Relaxed structures from a DFT study of W(CO)4 adsorbed on Si-terminated tetragonal WSi2(112)

They can include metastable forms and reference structures, such as a clean host or a free molecule. Learned potentials proposed many of the starting structures, and made any amorphous part.

A slab (C4O4Si60W25), relaxed in rev-vdW-DF2 with the first 48 atoms held:
93
Lattice="12.8777 0 0 -3.2607 9.6582 0 0 0 25" pbc="T T F"
Si 3.079 3.092 6
Si 9.518 3.092 6
Si -0.154 6.311 6
Si 6.285 6.311 6
Si 3.051 9.531 6
Si 9.49 9.531 6
Si 5.51 2.3 6.67
Si 11.949 2.3 6.67
Si 2.276 5.519 6.67
Si 8.715 5.519 6.67
Si -0.957 8.739 6.67
Si 5.482 8.739 6.67
W 1.479 1.485 7.322
W 7.918 1.485 7.322
W 4.685 4.705 7.322
W 11.124 4.705 7.322
W 1.451 7.924 7.322
W 7.89 7.924 7.322
Si 3.887 0.671 7.973
Si 10.326 0.671 7.973
Si 0.654 3.89 7.973
Si 7.093 3.89 7.973
Si 3.86 7.109 7.973
Si 10.299 7.109 7.973
Si 3.085 3.098 8.643
Si 9.524 3.098 8.643
Si -0.148 6.317 8.643
Si 6.29 6.317 8.643
Si 3.057 9.537 8.643
Si 9.496 9.537 8.643
W 5.493 2.283 9.294
W 11.932 2.283 9.294
W 2.26 5.503 9.294
W 8.699 5.503 9.294
W -0.973 8.722 9.294
W 5.465 8.722 9.294
Si 1.462 1.468 9.946
Si 7.901 1.468 9.946
Si 4.668 4.688 9.946
Si 11.107 4.688 9.946
Si 1.435 7.907 9.946
Si 7.874 7.907 9.946
Si 3.893 0.676 10.616
Si 10.332 0.676 10.616
Si 0.66 3.896 10.616
Si 7.099 3.896 10.616
Si 3.866 7.115 10.616
Si 10.304 7.115 10.616
W 3.069 3.083 11.278
W 9.514 3.101 11.309
W -0.16 6.314 11.301
W 6.285 6.311 11.29
W 3.054 9.518 11.287
W 9.489 9.518 11.315
Si 5.495 2.286 11.873
Si 11.942 2.307 11.901
Si 2.272 5.512 11.883
Si 8.678 5.512 11.87
Si -0.971 8.745 11.914
Si 5.477 8.725 11.87
Si 7.873 7.916 12.626
Si 1.517 1.506 12.735
Si 7.884 1.453 12.728
Si 4.65 4.643 12.73
Si 11.114 4.711 12.696
Si 1.48 7.892 12.672
W 3.923 0.676 13.192
W 10.328 0.675 13.187
W 7.108 3.894 13.166
W 0.674 3.954 13.178
W 3.908 7.123 13.187
W 10.298 7.165 13.231
Si 12.701 0.163 13.896
Si 3.084 3.035 13.92
Si 9.495 3.015 13.937
Si 6.248 6.209 13.902
Si -0.175 6.259 13.927
Si 3.029 9.495 13.916
Si 8.855 5.377 14.347
Si 5.665 2.244 14.376
Si 2.497 5.412 14.389
Si 5.504 8.792 14.386
Si 11.926 2.506 14.453
Si -0.496 8.55 14.535
C -2.663 8.44 14.924
W 8.019 7.803 15.355
O -1.627 8.69 15.832
C 6.505 7.109 16.471
C 7.891 9.402 16.573
C 9.112 6.849 16.738
O 5.713 6.669 17.198
O 11.085 0.623 17.319
O 9.749 6.353 17.564

A slab (C4O4Si60W25), relaxed in rev-vdW-DF2 with the first 48 atoms held:
93
Lattice="12.8777 0 0 -3.2607 9.6582 0 0 0 25" pbc="T T F"
Si 3.079 3.092 6
Si 9.518 3.092 6
Si -0.154 6.311 6
Si 6.285 6.311 6
Si 3.051 9.531 6
Si 9.49 9.531 6
Si 5.51 2.3 6.67
Si 11.949 2.3 6.67
Si 2.276 5.519 6.67
Si 8.715 5.519 6.67
Si -0.957 8.739 6.67
Si 5.482 8.739 6.67
W 1.479 1.485 7.322
W 7.918 1.485 7.322
W 4.685 4.705 7.322
W 11.124 4.705 7.322
W 1.451 7.924 7.322
W 7.89 7.924 7.322
Si 3.887 0.671 7.973
Si 10.326 0.671 7.973
Si 0.654 3.89 7.973
Si 7.093 3.89 7.973
Si 3.86 7.109 7.973
Si 10.299 7.109 7.973
Si 3.085 3.098 8.643
Si 9.524 3.098 8.643
Si -0.148 6.317 8.643
Si 6.29 6.317 8.643
Si 3.057 9.537 8.643
Si 9.496 9.537 8.643
W 5.493 2.283 9.294
W 11.932 2.283 9.294
W 2.26 5.503 9.294
W 8.699 5.503 9.294
W -0.973 8.722 9.294
W 5.465 8.722 9.294
Si 1.462 1.468 9.946
Si 7.901 1.468 9.946
Si 4.668 4.688 9.946
Si 11.107 4.688 9.946
Si 1.435 7.907 9.946
Si 7.874 7.907 9.946
Si 3.893 0.676 10.616
Si 10.332 0.676 10.616
Si 0.66 3.896 10.616
Si 7.099 3.896 10.616
Si 3.866 7.115 10.616
Si 10.304 7.115 10.616
W 3.073 3.095 11.301
W 9.518 3.091 11.29
W -0.155 6.299 11.315
W 6.287 6.298 11.287
W 3.042 9.522 11.278
W 9.487 9.54 11.309
Si 5.506 2.292 11.883
Si 11.911 2.293 11.869
Si 2.263 5.525 11.914
Si 8.711 5.505 11.87
Si -0.963 8.746 11.9
Si 5.468 8.725 11.873
Si 11.105 4.697 12.626
Si 7.884 1.423 12.729
Si 1.47 1.492 12.696
Si 4.714 4.672 12.671
Si 1.49 7.945 12.736
Si 7.857 7.891 12.729
W 3.908 0.734 13.179
W 10.341 0.675 13.166
W 0.654 3.946 13.231
W 7.142 3.904 13.187
W 3.896 7.115 13.192
W 10.302 7.115 13.188
Si 3.058 3.039 13.927
Si 9.481 2.99 13.905
Si 6.263 6.275 13.917
Si -0.202 6.599 13.893
Si 3.057 9.474 13.92
Si 9.467 9.454 13.938
Si 12.085 2.16 14.345
Si 5.732 2.192 14.39
Si 8.738 5.575 14.386
Si 5.638 8.682 14.376
Si -0.982 8.947 14.45
Si 2.74 5.329 14.536
C 0.574 5.218 14.924
W 11.253 4.585 15.355
O 1.607 5.467 15.833
C 9.728 3.928 16.48
C -1.697 6.184 16.578
C -0.547 3.604 16.731
O 8.929 3.509 17.213
O -1.723 7.068 17.32
O 0.081 3.093 17.555

A slab (C4O4Si60W25), relaxed in rev-vdW-DF2 with the first 48 atoms held:
93
Lattice="12.8777 0 0 -3.2607 9.6582 0 0 0 25" pbc="T T F"
Si 3.079 3.092 6
Si 9.518 3.092 6
Si -0.154 6.311 6
Si 6.285 6.311 6
Si 3.051 9.531 6
Si 9.49 9.531 6
Si 5.51 2.3 6.67
Si 11.949 2.3 6.67
Si 2.276 5.519 6.67
Si 8.715 5.519 6.67
Si -0.957 8.739 6.67
Si 5.482 8.739 6.67
W 1.479 1.485 7.322
W 7.918 1.485 7.322
W 4.685 4.705 7.322
W 11.124 4.705 7.322
W 1.451 7.924 7.322
W 7.89 7.924 7.322
Si 3.887 0.671 7.973
Si 10.326 0.671 7.973
Si 0.654 3.89 7.973
Si 7.093 3.89 7.973
Si 3.86 7.109 7.973
Si 10.299 7.109 7.973
Si 3.085 3.098 8.643
Si 9.524 3.098 8.643
Si -0.148 6.317 8.643
Si 6.29 6.317 8.643
Si 3.057 9.537 8.643
Si 9.496 9.537 8.643
W 5.493 2.283 9.294
W 11.932 2.283 9.294
W 2.26 5.503 9.294
W 8.699 5.503 9.294
W -0.973 8.722 9.294
W 5.465 8.722 9.294
Si 1.462 1.468 9.946
Si 7.901 1.468 9.946
Si 4.668 4.688 9.946
Si 11.107 4.688 9.946
Si 1.435 7.907 9.946
Si 7.874 7.907 9.946
Si 3.893 0.676 10.616
Si 10.332 0.676 10.616
Si 0.66 3.896 10.616
Si 7.099 3.896 10.616
Si 3.866 7.115 10.616
Si 10.304 7.115 10.616
W 3.086 3.089 11.25
W 9.514 3.091 11.264
W -0.156 6.302 11.284
W 6.281 6.316 11.275
W 3.053 9.534 11.267
W 9.485 9.532 11.271
Si 5.504 2.295 11.873
Si 11.96 2.288 11.907
Si 2.257 5.533 11.912
Si 8.71 5.513 11.877
Si -0.948 8.731 11.871
Si 5.48 8.741 11.883
Si 7.889 1.462 12.736
Si 4.677 4.704 12.706
Si 11.084 4.705 12.694
Si 1.434 1.477 12.805
Si 7.861 7.922 12.755
Si 1.401 7.862 12.874
W 0.706 3.914 13.136
W 3.92 0.703 13.171
W 10.357 0.717 13.207
W 7.117 3.925 13.185
W 3.882 7.137 13.194
W 10.321 7.138 13.162
Si 3.095 3.097 13.824
Si 9.438 3.1 13.864
Si 6.226 6.316 13.895
Si 3.019 9.516 13.878
Si 9.444 9.554 13.904
Si -0.227 6.272 14.005
Si 5.558 2.333 14.383
Si 8.608 5.753 14.372
Si -1.026 8.889 14.35
Si 5.458 8.876 14.375
Si 11.732 2.836 14.491
Si 2.389 5.422 14.503
W 0.292 4.529 16.048
C 1.396 2.831 16.471
C -0.853 6.135 16.468
O 1.975 1.915 16.864
O -1.47 7.009 16.931
C 1.546 5.44 17.316
C -0.962 3.658 17.36
O 11.189 3.2 18.135
O 2.254 5.93 18.091
